Relaxed structures from a DFT study of interstitial H near the interface of Hf0.5Zr0.5O2/SiO2 on Si(001)

They can include metastable forms and reference structures, such as a clean host or a free molecule. Learned potentials proposed many of the starting structures, and made any amorphous part.

A periodic cell (H5Hf17O130Si122Zr16, net moment 1 μB), relaxed in r2SCAN:
290
Lattice="10.8885 0 0 0 10.8885 0 1.0861 -0.355 38.0228" pbc="T T T"
O 2.856 2.738 0.138
O 8.341 8.106 0.195
Si 4.046 3.853 0.28
Si 9.481 9.266 0.254
Si 1.602 1.731 0.413
Si 2.057 7.061 0.359
Si 4.14 9.4 0.419
Si 7.222 6.965 0.492
Si 7.526 1.779 0.554
Si 9.196 3.565 0.592
Si 0.289 8.153 1.505
Si 2.84 0.051 1.614
Si 5.686 2.757 1.627
Si 8.504 0.013 1.715
Si 3.054 5.468 1.72
Si 5.659 8.196 1.743
Si 8.331 5.375 1.783
Si 0.115 2.763 1.853
Si 9.846 6.786 2.943
Si 4.286 1.378 2.976
Si 1.538 9.535 2.998
Si 6.938 4.079 3.126
Si 1.582 4.159 3.067
Si 4.361 6.818 3.132
Si 7.053 9.567 3.052
Si 9.796 1.294 3.196
Si 8.497 8.169 4.301
Si 5.646 0.03 4.388
Si 2.942 2.743 4.38
Si 8.358 2.706 4.437
Si 0.232 5.489 4.434
Si 2.916 8.193 4.388
Si 5.647 5.425 4.494
Si 0.267 10.843 4.501
Si 7.316 6.609 5.584
Si 1.603 1.394 5.8
Si 6.983 1.375 5.788
Si 4.256 4.088 5.817
Si 9.764 4.073 5.77
Si 1.568 6.855 5.786
Si 9.742 9.502 5.805
Si 4.224 9.613 5.756
H 6.445 7.6 6.498
Si 8.355 0.004 7.116
Si 0.219 2.73 7.138
Si 2.903 5.482 7.139
Si 2.928 0.055 7.18
Si 5.636 2.738 7.151
Si 8.459 5.398 7.185
Si 0.209 8.171 7.175
Si 5.38 8.467 7.402
Si 4.305 1.403 8.546
Si 9.704 1.374 8.486
Si 1.55 4.135 8.506
Si 6.99 4.099 8.509
Si 1.561 9.548 8.519
Si 4.222 6.813 8.565
Si 9.739 6.832 8.55
Si 7.02 9.63 8.579
Si 11.04 -0.002 9.845
Si 5.678 0.083 9.931
Si 8.336 2.726 9.868
Si 2.943 2.811 9.854
Si 5.644 5.467 9.879
Si 11.086 5.466 9.905
Si 2.909 8.204 9.912
Si 8.351 8.194 9.893
Si 1.548 1.403 11.091
Si 9.671 4.105 11.214
Si 6.975 6.84 11.247
Si 4.338 9.561 11.229
Si 7.013 1.413 11.337
Si 4.302 4.134 11.295
Si 1.545 6.848 11.267
Si 9.684 9.563 11.288
Si 2.948 0.11 12.429
Si 11.048 2.678 12.455
Si 2.946 5.542 12.63
Si 8.324 5.482 12.599
Si 11.073 8.203 12.62
Si 8.313 -0.008 12.723
Si 5.66 2.775 12.701
Si 5.666 8.208 12.659
Si 1.515 4.063 13.736
Si 1.646 9.635 13.777
Si 4.263 1.338 13.956
Si 9.772 1.351 13.958
Si 9.704 6.837 13.968
Si 6.998 4.159 14.073
Si 4.237 6.944 14.072
Si 6.987 9.511 14.182
Si 2.611 2.541 15.094
Si 10.925 5.208 15.099
Si 0.544 0.212 15.202
Si 8.716 2.995 15.222
Si 3.261 8.797 15.246
Si 5.829 5.802 15.35
Si 5.076 10.426 15.267
Si 8.219 7.876 15.492
O 1.553 1.419 15.647
O 9.837 4.107 15.713
O 7.026 6.812 15.816
H 0.836 5.84 16.173
O 3.055 3.354 16.43
O 8.166 2.217 16.552
O 11.189 10.275 16.603
H 5.35 -0.029 16.668
O 2.475 8.669 16.713
O 5.077 5.445 16.752
O 8.901 8.139 16.972
Si 1.275 9.383 17.568
O 6.468 3.604 17.912
Si 7.844 2.759 18.043
Si 2.579 3.405 17.976
O 10.014 5.944 17.991
O 1.054 4.001 18.08
Si 5.291 4.687 18.153
Si 9.773 7.535 18.211
O 11.214 8.269 18.256
O 9.213 3.507 18.535
O 2.661 1.921 18.589
Si 10.493 4.531 18.649
O 3.81 4.232 18.668
O 1.968 10.277 18.726
O 7.42 1.557 19.011
O 5.916 5.619 19.322
Si 2.064 0.782 19.551
O 8.985 7.763 19.64
O 11.449 1.288 19.921
O 6.639 10.119 20.003
O 10.741 4.799 20.217
Si 7.514 0.586 20.285
O 9.111 0.285 20.447
Si 6.376 5.243 20.831
O 2.936 0.614 20.897
Si 10.372 1.052 21.077
O 7.831 4.603 21.089
Si 9.202 8.037 21.23
Hf 5.995 8.844 21.34
O 5.299 4.189 21.473
O 6.365 6.716 21.532
O 10.399 8.988 21.546
O 7.077 1.244 21.685
O 3.271 5.781 21.704
Zr 9.734 4.505 21.831
O 10.023 2.442 21.908
O 4.144 8.265 21.936
O 9.346 6.643 22.105
O 7.868 8.632 22.056
O 2.866 3.165 22.199
Si 3.904 4.387 22.234
O 1.549 7.695 22.191
O 11.007 0.304 22.372
Si 3.021 7.202 22.416
O 5.392 10.315 22.61
Hf 3.16 1.065 22.808
Zr 0.682 9.246 23.143
O 11.314 4.82 23.173
O 2.571 9.994 23.31
Zr 7.596 6.674 23.371
Hf 6.585 0.881 23.578
O 4.903 1.975 23.619
O 1.597 1.833 23.762
O 3.849 4.615 23.893
O 6.47 5.043 23.851
Hf 10.435 1.567 23.981
O 8.415 1.994 24.036
O 8.868 4.897 23.963
O 3.343 7.216 24.09
O 5.88 7.642 24.095
Hf 1.856 3.842 24.209
Zr 4.432 9.223 24.166
O 11.482 7.849 24.719
Zr 10.44 6.038 24.785
O 8.738 7.484 24.841
O 10.627 10.651 24.792
O 6.258 10.17 24.922
Hf 5.042 5.951 25.026
O 3.721 0.342 25.109
Zr 7.522 3.64 25.062
O 10.995 3.097 25.297
O 1.404 5.487 25.509
O 6.586 1.697 25.588
Zr 4.546 2.229 25.793
O 2.703 3.031 25.95
O 5.594 4.049 25.968
Hf 2.154 7.33 26.064
O 3.714 8.775 26.087
O 6.718 6.284 26.36
O 3.776 6.055 26.564
O 8.63 9.758 26.59
O 9.792 6.002 26.665
Zr 6.826 -0.244 26.81
Hf 8.308 7.594 26.845
Hf 10.533 10.451 26.838
O 1.463 0.797 26.915
O 1.269 9.13 26.93
O 8.003 3.755 26.968
Zr 3.027 10.481 26.969
O 9.937 1.481 27.108
Hf 0.925 2.735 27.2
O 4.722 0.879 27.405
O 6.52 8.795 27.621
Zr 6.498 4.93 27.941
O 1.889 6.875 28.104
O 9.957 7.926 28.115
O 7.295 1.137 28.244
O 10.396 3.93 28.266
O 2.243 3.761 28.39
Hf 8.883 2.513 28.459
O 4.904 3.64 28.472
Zr 3.351 5.473 28.554
O 8.023 6.178 28.61
Hf 9.955 5.865 28.83
O 5.211 6.398 28.919
O 10.608 10.341 28.932
O 2.772 9.705 28.953
Zr 11.71 8.517 29.057
Zr 5.615 1.879 29.268
O 0.906 1.869 29.428
O 7.293 3.47 29.473
Hf 5.778 8.325 29.458
O 5.417 10.462 29.715
O 3.731 1.494 29.957
O 11.074 6.928 30.205
Hf 2.351 2.951 30.279
O 9.252 1.882 30.353
O 2.915 5.084 30.451
O 7.383 8.187 30.455
Hf 3.615 10.356 30.592
Zr 10.884 0.49 30.668
O 9.542 4.68 30.806
O 4.418 8.464 30.968
O 0.902 9.362 30.979
O 5.834 2.518 31.324
Zr 7.914 3.253 31.488
O 1.973 0.863 31.682
O 1.04 3.683 31.718
Si 10.571 4.507 32.03
Si 7.71 8.412 32.019
O 3.486 3.354 32.162
O 7.077 4.964 32.154
Hf 11.163 7.862 32.226
O 2.396 7.211 32.334
O 9.172 7.86 32.292
O 9.877 0.117 32.387
O 7.46 9.966 32.368
Si 4.829 2.595 32.605
Zr 2.51 5.174 32.555
O 7.786 1.711 32.724
O 11.219 5.813 32.714
O 3.217 9.836 32.769
O 6.504 7.612 32.857
Si 8.395 0.25 33.01
O 4.28 1.108 32.987
O 4.736 5.953 33.046
Hf 4.061 7.955 33.03
Si 2.762 0.475 33.073
O 9.758 3.595 33.141
Si 6.383 5.958 33.187
O 5.442 3.322 33.932
O 11.209 8.716 34.015
O 1.938 0.774 34.395
O 2.434 5.217 34.517
O 8.234 0.055 34.628
O 7.197 5.841 34.596
Si 9.986 3.436 34.801
O 3.413 7.639 34.892
O 11.514 2.88 35.139
O 8.796 2.5 35.328
O 9.271 7.465 35.326
O 3.488 2.547 35.411
O 9.642 4.907 35.365
Si 10.763 8.145 35.448
Si 1.961 1.954 35.52
Si 5.115 2.807 35.46
Si 2.452 6.478 35.532
Si 7.811 1.24 35.641
O 6.201 1.581 35.618
Si 8.497 6.06 35.557
O 11.833 6.995 35.838
O 5.443 3.82 36.697
O 10.807 9.241 36.679
O 1.871 1.271 36.988
O 2.907 5.906 36.984
O 8.178 0.77 37.133
O 7.878 6 37.059
H 5.886 9.638 37.249
H 10.773 3.627 37.285
O 4.172 7.896 37.935

A periodic cell (H5Hf17O130Si122Zr16, charge -1), relaxed in r2SCAN:
290
Lattice="10.8885 0 0 0 10.8885 0 1.0861 -0.355 38.0228" pbc="T T T"
O 2.856 2.754 0.111
O 8.323 8.12 0.167
Si 4.039 3.877 0.288
Si 9.462 9.281 0.266
Si 1.605 1.749 0.421
Si 2.024 7.073 0.388
Si 4.118 9.405 0.424
Si 7.213 6.979 0.507
Si 7.518 1.808 0.576
Si 9.19 3.587 0.607
Si 0.253 8.168 1.532
Si 2.833 0.066 1.616
Si 5.683 2.8 1.641
Si 8.49 0.03 1.725
Si 3.049 5.488 1.73
Si 5.643 8.206 1.747
Si 8.319 5.391 1.804
Si 0.116 2.78 1.858
Si 4.283 1.402 2.967
Si 9.81 6.804 2.987
Si 1.532 9.542 2.999
Si 1.579 4.175 3.078
Si 4.363 6.824 3.149
Si 7.044 9.579 3.061
Si 9.799 1.305 3.2
Si 6.925 4.11 3.167
Si 5.638 0.062 4.38
Si 8.358 2.717 4.438
Si 2.949 2.757 4.386
Si 2.925 8.215 4.393
Si 8.447 8.176 4.365
Si 0.272 -0.038 4.499
Si 0.234 5.509 4.45
Si 5.663 5.496 4.559
Si 4.258 9.619 5.745
Si 1.612 1.395 5.796
Si 7 1.371 5.791
Si 4.269 4.101 5.817
Si 9.754 4.094 5.777
Si 7.146 6.816 5.787
Si 1.59 6.863 5.797
Si 9.745 9.519 5.807
H 4.571 7.048 5.919
Si 5.478 8.003 6.94
Si 8.326 -0.038 7.138
Si 0.205 2.722 7.139
Si 5.647 2.736 7.143
Si 2.953 0.059 7.171
Si 8.437 5.449 7.174
Si 2.911 5.474 7.159
Si 0.213 8.171 7.169
Si 6.927 9.453 8.428
Si 9.699 1.344 8.471
Si 4.33 1.391 8.543
Si 1.556 4.111 8.498
Si 7.009 4.096 8.502
Si 1.583 9.54 8.506
Si 4.267 6.787 8.557
Si 9.756 6.823 8.557
Si 5.716 0.002 9.848
Si 11.054 -0.019 9.834
Si 2.957 2.789 9.849
Si 8.348 2.705 9.855
Si 5.655 5.446 9.889
Si 11.104 5.448 9.899
Si 2.949 8.189 9.89
Si 8.342 8.199 9.854
Si 1.562 1.381 11.084
Si 9.683 4.087 11.204
Si 1.58 6.829 11.242
Si 7.001 6.826 11.231
Si 4.36 9.553 11.208
Si 7.019 1.353 11.285
Si 4.321 4.103 11.292
Si 9.694 9.532 11.263
Si 2.967 0.091 12.419
Si 11.063 2.661 12.445
Si 2.969 5.521 12.62
Si 8.341 5.466 12.588
Si 5.682 8.188 12.638
Si 11.098 8.181 12.595
Si 8.33 -0.033 12.7
Si 5.681 2.724 12.673
Si 1.532 4.045 13.727
Si 1.665 9.611 13.766
Si 9.784 1.329 13.943
Si 4.282 1.314 13.95
Si 7.014 4.125 14.045
Si 9.731 6.817 13.953
Si 4.258 6.925 14.061
Si 7.002 9.488 14.165
Si 2.627 2.519 15.079
Si 10.941 5.186 15.088
Si 0.561 0.194 15.184
Si 8.732 2.977 15.206
Si 3.28 8.775 15.236
Si 5.853 5.775 15.326
Si 5.094 10.4 15.258
Si 8.235 7.852 15.471
O 1.569 1.4 15.644
O 9.852 4.087 15.715
O 7.058 6.772 15.809
H 0.845 5.811 16.173
O 3.068 3.331 16.425
O 8.179 2.208 16.547
O 11.204 10.263 16.597
H 5.365 -0.06 16.663
O 5.104 5.418 16.738
O 2.494 8.655 16.714
O 8.909 8.12 16.965
Si 1.289 9.369 17.554
O 6.484 3.587 17.938
Si 7.863 2.744 18.035
Si 2.594 3.389 17.965
O 10.025 5.932 18
O 1.07 3.987 18.087
Si 5.305 4.673 18.142
Si 9.784 7.525 18.198
O 11.225 8.258 18.252
O 9.229 3.49 18.544
O 2.672 1.91 18.595
Si 10.507 4.516 18.642
O 3.824 4.218 18.661
O 1.972 10.262 18.727
O 7.449 1.537 19.006
O 5.917 5.612 19.319
Si 2.068 0.768 19.543
O 9.001 7.757 19.638
O 11.452 1.276 19.92
O 6.646 10.111 20.008
O 10.751 4.783 20.217
Si 7.524 0.578 20.285
O 9.116 0.268 20.471
Si 6.376 5.234 20.825
O 2.934 0.604 20.898
Si 10.382 1.042 21.08
O 7.832 4.598 21.096
Si 9.209 8.027 21.225
Hf 5.999 8.832 21.335
O 5.3 4.182 21.475
O 6.363 6.705 21.532
O 10.398 8.982 21.562
O 7.075 1.242 21.681
O 3.273 5.776 21.708
Zr 9.74 4.497 21.823
O 10.031 2.432 21.913
O 4.146 8.26 21.94
O 9.353 6.633 22.104
O 7.87 8.617 22.052
O 2.866 3.161 22.2
Si 3.906 4.381 22.234
O 1.552 7.689 22.198
O 11.026 0.301 22.375
Si 3.024 7.197 22.42
O 5.404 10.302 22.61
Hf 3.158 1.06 22.804
Zr 0.686 9.242 23.149
O 11.315 4.813 23.176
O 2.578 9.988 23.314
Zr 7.599 6.663 23.365
Hf 6.588 0.876 23.573
O 4.903 1.965 23.614
O 1.602 1.83 23.77
O 3.852 4.608 23.895
O 6.472 5.035 23.855
Hf 10.44 1.564 23.982
O 8.419 1.987 24.037
O 8.87 4.891 23.967
O 3.347 7.21 24.093
O 5.883 7.634 24.096
Hf 1.858 3.839 24.213
Zr 4.439 9.217 24.167
O 11.483 7.846 24.725
Zr 10.441 6.035 24.785
O 8.737 7.479 24.839
O 10.629 10.649 24.795
O 6.26 10.167 24.924
Hf 5.045 5.946 25.029
O 3.724 0.338 25.114
Zr 7.525 3.635 25.064
O 10.998 3.092 25.301
O 1.405 5.485 25.51
O 6.587 1.695 25.584
Zr 4.547 2.223 25.789
O 2.706 3.029 25.955
O 5.596 4.044 25.972
Hf 2.157 7.327 26.069
O 3.716 8.772 26.089
O 6.717 6.285 26.363
O 3.778 6.052 26.566
O 8.632 9.757 26.59
O 9.794 6.004 26.666
Zr 6.828 -0.242 26.812
Hf 8.31 7.593 26.844
Hf 10.535 10.45 26.845
O 1.466 0.794 26.917
O 1.272 9.129 26.933
O 8.005 3.756 26.97
Zr 3.03 10.479 26.973
O 9.939 1.479 27.113
Hf 0.929 2.732 27.208
O 4.724 0.883 27.406
O 6.519 8.8 27.624
Zr 6.501 4.931 27.945
O 1.895 6.877 28.107
O 9.96 7.928 28.114
O 7.295 1.142 28.245
O 10.398 3.932 28.265
O 2.245 3.764 28.392
Hf 8.886 2.515 28.465
O 4.906 3.65 28.482
Zr 3.356 5.473 28.563
O 8.025 6.183 28.61
Hf 9.957 5.867 28.835
O 5.215 6.404 28.921
O 10.609 10.342 28.936
O 2.775 9.711 28.959
Zr 11.711 8.519 29.064
Zr 5.616 1.884 29.275
O 0.907 1.871 29.426
O 7.297 3.475 29.474
Hf 5.776 8.332 29.464
O 5.42 10.473 29.722
O 3.73 1.501 29.955
O 11.078 6.929 30.203
Hf 2.349 2.956 30.285
O 9.256 1.885 30.354
O 2.913 5.088 30.454
O 7.381 8.195 30.458
Hf 3.618 10.364 30.601
Zr 10.885 0.493 30.675
O 9.544 4.687 30.803
O 4.417 8.472 30.97
O 0.898 9.365 30.984
O 5.831 2.529 31.324
Zr 7.915 3.261 31.497
O 1.972 0.867 31.68
O 1.037 3.685 31.721
Si 10.569 4.512 32.033
Si 7.71 8.413 32.025
O 3.484 3.357 32.163
O 7.073 4.972 32.152
Hf 11.165 7.868 32.243
O 2.396 7.216 32.338
O 9.173 7.856 32.284
O 9.876 0.125 32.39
O 7.466 9.966 32.377
Si 4.828 2.601 32.61
Zr 2.511 5.178 32.571
O 7.781 1.711 32.714
O 11.22 5.817 32.714
O 3.212 9.841 32.77
O 6.503 7.615 32.858
Si 8.394 0.256 33.021
O 4.28 1.107 32.972
O 4.733 5.959 33.047
Hf 4.058 7.959 33.045
Si 2.759 0.481 33.077
O 9.749 3.603 33.137
Si 6.381 5.961 33.195
O 5.442 3.328 33.931
O 11.193 8.732 34.017
O 1.934 0.784 34.393
O 2.435 5.23 34.523
O 8.229 0.07 34.636
O 7.194 5.845 34.598
Si 9.982 3.446 34.806
O 3.408 7.645 34.895
O 11.511 2.89 35.124
O 8.785 2.512 35.315
O 9.259 7.476 35.314
O 3.484 2.559 35.389
O 9.64 4.921 35.354
Si 1.958 1.965 35.525
Si 5.111 2.821 35.47
Si 10.748 8.161 35.457
O 6.195 1.591 35.613
Si 8.492 6.07 35.57
Si 2.443 6.488 35.55
Si 7.805 1.253 35.658
O 11.82 7.003 35.816
O 5.437 3.842 36.692
O 10.802 9.253 36.68
O 1.871 1.285 36.986
O 2.883 5.92 36.999
O 8.175 0.794 37.144
O 7.876 6.003 37.064
H 5.853 9.623 37.234
H 10.757 3.634 37.289
O 4.128 7.913 37.946

A periodic cell (H5Hf17O130Si122Zr16, charge -1), relaxed in r2SCAN:
290
Lattice="10.8885 0 0 0 10.8885 0 1.0861 -0.355 38.0228" pbc="T T T"
O 2.864 2.731 0.112
O 8.333 8.111 0.172
Si 4.042 3.858 0.29
Si 9.471 9.273 0.268
Si 1.605 1.734 0.419
Si 2.018 7.056 0.388
Si 4.115 9.388 0.417
Si 7.217 6.973 0.503
Si 7.519 1.806 0.574
Si 9.19 3.584 0.599
Si 0.255 8.155 1.548
Si 2.841 0.053 1.615
Si 8.493 0.028 1.715
Si 5.683 2.785 1.658
Si 3.043 5.467 1.724
Si 5.645 8.197 1.741
Si 0.111 2.771 1.846
Si 8.326 5.389 1.802
Si 4.278 1.383 2.981
Si 9.797 6.804 3.005
Si 1.545 9.536 3.009
Si 7.045 9.579 3.042
Si 1.57 4.162 3.065
Si 4.363 6.803 3.136
Si 9.797 1.302 3.197
Si 6.939 4.11 3.164
Si 5.641 0.027 4.383
Si 2.935 2.75 4.375
Si 0.235 5.497 4.441
Si 2.93 8.191 4.398
Si 8.408 8.176 4.369
Si 8.362 2.711 4.452
Si 5.663 5.469 4.548
Si 0.27 10.844 4.503
Si 7 1.347 5.788
Si 1.621 1.379 5.797
Si 4.263 4.079 5.804
Si 9.77 4.091 5.78
Si 1.583 6.848 5.799
Si 7.077 6.84 5.812
Si 4.301 9.55 5.779
Si 9.746 9.501 5.801
Si 8.385 0 7.128
Si 0.228 2.723 7.148
Si 5.63 2.694 7.119
Si 2.93 5.471 7.143
Si 8.452 5.476 7.143
Si 5.679 8.19 7.147
Si 2.959 0.023 7.171
Si 0.221 8.173 7.173
H 5.827 5.341 7.431
Si 6.827 4.282 8.339
Si 4.325 1.376 8.539
Si 9.702 1.391 8.503
Si 1.571 4.126 8.502
Si 4.335 6.788 8.491
Si 9.768 6.819 8.55
Si 1.573 9.545 8.518
Si 7.033 9.557 8.514
Si 11.052 -0.001 9.834
Si 8.269 2.786 9.767
Si 2.961 8.183 9.842
Si 5.708 0.035 9.891
Si 2.968 2.797 9.851
Si 11.103 5.446 9.905
Si 5.633 5.476 9.95
Si 8.371 8.182 9.891
Si 1.563 1.394 11.084
Si 9.655 4.073 11.173
Si 1.594 6.836 11.224
Si 4.351 9.543 11.203
Si 7.059 1.396 11.272
Si 4.314 4.11 11.323
Si 6.996 6.837 11.271
Si 9.707 9.551 11.279
Si 2.968 0.094 12.412
Si 11.051 2.676 12.432
Si 2.954 5.527 12.632
Si 8.355 5.463 12.589
Si 11.114 8.184 12.59
Si 8.326 -0.016 12.705
Si 5.692 2.725 12.673
Si 5.681 8.211 12.657
Si 1.519 4.049 13.729
Si 1.672 9.617 13.765
Si 4.286 1.317 13.942
Si 9.791 1.34 13.941
Si 9.739 6.824 13.949
Si 7.019 4.128 14.045
Si 4.257 6.931 14.064
Si 7.004 9.508 14.181
Si 2.63 2.525 15.071
Si 10.938 5.192 15.096
Si 0.565 0.2 15.18
Si 8.735 2.983 15.209
Si 3.285 8.782 15.24
Si 5.856 5.778 15.322
Si 5.093 10.414 15.269
Si 8.237 7.859 15.468
O 1.578 1.401 15.642
O 9.845 4.099 15.728
O 7.063 6.773 15.802
H 0.847 5.816 16.177
O 3.072 3.334 16.42
O 8.182 2.209 16.548
O 11.205 10.269 16.593
H 5.347 -0.033 16.673
O 5.109 5.423 16.737
O 2.493 8.659 16.715
O 8.91 8.121 16.964
Si 1.288 9.374 17.551
O 6.486 3.588 17.939
Si 7.864 2.745 18.034
Si 2.597 3.392 17.959
O 10.027 5.935 18.003
O 1.072 3.988 18.084
Si 5.307 4.675 18.139
Si 9.784 7.528 18.197
O 11.224 8.264 18.253
O 9.23 3.492 18.547
O 2.674 1.914 18.592
Si 10.509 4.517 18.64
O 3.825 4.221 18.658
O 1.97 10.266 18.726
O 7.45 1.539 19.007
O 5.918 5.613 19.319
Si 2.069 0.772 19.539
O 9.001 7.759 19.638
O 11.455 1.282 19.919
O 6.649 10.112 20.008
O 10.755 4.782 20.216
Si 7.526 0.579 20.284
O 9.119 0.269 20.47
Si 6.376 5.234 20.823
O 2.935 0.607 20.895
Si 10.385 1.044 21.078
O 7.832 4.6 21.098
Si 9.209 8.027 21.225
Hf 6 8.831 21.332
O 5.301 4.181 21.474
O 6.362 6.704 21.533
O 10.396 8.984 21.564
O 7.078 1.241 21.681
O 3.274 5.776 21.707
Zr 9.742 4.497 21.819
O 10.031 2.432 21.914
O 4.147 8.26 21.941
O 9.354 6.634 22.104
O 7.87 8.615 22.052
O 2.865 3.162 22.199
Si 3.906 4.381 22.232
O 1.552 7.69 22.196
O 11.031 0.302 22.373
Si 3.024 7.197 22.419
O 5.406 10.3 22.609
Hf 3.157 1.06 22.8
Zr 0.687 9.243 23.148
O 11.316 4.814 23.175
O 2.58 9.989 23.313
Zr 7.599 6.66 23.362
Hf 6.588 0.875 23.571
O 4.903 1.963 23.613
O 1.604 1.83 23.77
O 3.853 4.607 23.894
O 6.472 5.033 23.856
Hf 10.441 1.565 23.979
O 8.419 1.986 24.037
O 8.87 4.89 23.967
O 3.346 7.21 24.093
O 5.884 7.632 24.098
Hf 1.859 3.839 24.211
Zr 4.44 9.216 24.165
O 11.483 7.846 24.724
Zr 10.441 6.035 24.783
O 8.736 7.477 24.838
O 10.629 10.648 24.793
O 6.261 10.166 24.923
Hf 5.045 5.945 25.028
O 3.725 0.337 25.116
Zr 7.526 3.634 25.064
O 10.998 3.092 25.299
O 1.405 5.484 25.51
O 6.587 1.693 25.584
Zr 4.547 2.222 25.786
O 2.706 3.029 25.954
O 5.596 4.043 25.973
Hf 2.157 7.327 26.067
O 3.716 8.771 26.088
O 6.717 6.283 26.364
O 3.777 6.051 26.566
O 8.632 9.756 26.589
O 9.793 6.002 26.665
Zr 6.829 -0.243 26.81
Hf 8.31 7.591 26.843
Hf 10.536 10.449 26.842
O 1.466 0.794 26.916
O 1.272 9.129 26.932
O 8.005 3.755 26.97
Zr 3.031 10.478 26.972
O 9.939 1.478 27.112
Hf 0.929 2.732 27.204
O 4.725 0.883 27.406
O 6.52 8.799 27.624
Zr 6.501 4.929 27.945
O 1.894 6.876 28.106
O 9.959 7.926 28.114
O 7.296 1.14 28.245
O 10.398 3.93 28.265
O 2.244 3.762 28.391
Hf 8.886 2.514 28.464
O 4.906 3.649 28.483
Zr 3.356 5.473 28.561
O 8.025 6.181 28.611
Hf 9.957 5.866 28.833
O 5.214 6.402 28.921
O 10.609 10.341 28.934
O 2.775 9.708 28.959
Zr 11.711 8.517 29.062
Zr 5.615 1.882 29.273
O 0.907 1.87 29.426
O 7.297 3.472 29.474
Hf 5.777 8.33 29.463
O 5.42 10.47 29.722
O 3.73 1.498 29.954
O 11.077 6.927 30.203
Hf 2.35 2.954 30.282
O 9.255 1.883 30.354
O 2.912 5.087 30.452
O 7.382 8.195 30.457
Hf 3.618 10.361 30.6
Zr 10.885 0.491 30.673
O 9.544 4.684 30.802
O 4.418 8.47 30.971
O 0.898 9.363 30.983
O 5.832 2.525 31.324
Zr 7.915 3.257 31.496
O 1.972 0.864 31.679
O 1.038 3.683 31.719
Si 10.569 4.509 32.031
Si 7.711 8.412 32.025
O 3.485 3.356 32.16
O 7.074 4.968 32.152
Hf 11.164 7.865 32.24
O 2.395 7.214 32.338
O 9.173 7.854 32.286
O 9.877 0.122 32.389
O 7.466 9.964 32.38
Si 4.828 2.6 32.609
Zr 2.51 5.175 32.566
O 7.782 1.709 32.716
O 11.219 5.814 32.712
O 3.213 9.839 32.77
O 6.503 7.613 32.857
Si 8.396 0.253 33.021
O 4.279 1.107 32.974
O 4.734 5.957 33.045
Hf 4.058 7.956 33.044
Si 2.759 0.478 33.075
O 9.75 3.598 33.135
Si 6.381 5.959 33.193
O 5.439 3.329 33.931
O 11.195 8.73 34.016
O 1.933 0.781 34.391
O 2.436 5.222 34.52
O 8.235 0.068 34.637
O 7.194 5.844 34.597
Si 9.981 3.442 34.803
O 3.409 7.637 34.896
O 11.509 2.884 35.127
O 8.783 2.512 35.316
O 9.642 4.92 35.349
O 9.26 7.475 35.316
O 3.482 2.557 35.391
Si 1.957 1.96 35.524
Si 5.109 2.815 35.467
Si 2.442 6.48 35.546
Si 10.751 8.156 35.456
O 6.191 1.583 35.603
Si 8.494 6.068 35.566
Si 7.802 1.252 35.653
O 11.819 6.995 35.813
O 5.442 3.827 36.696
O 10.811 9.244 36.684
O 1.872 1.275 36.984
O 2.875 5.908 36.997
O 8.161 0.8 37.145
O 7.881 5.997 37.062
H 5.846 9.605 37.224
H 10.749 3.642 37.283
O 4.121 7.898 37.948
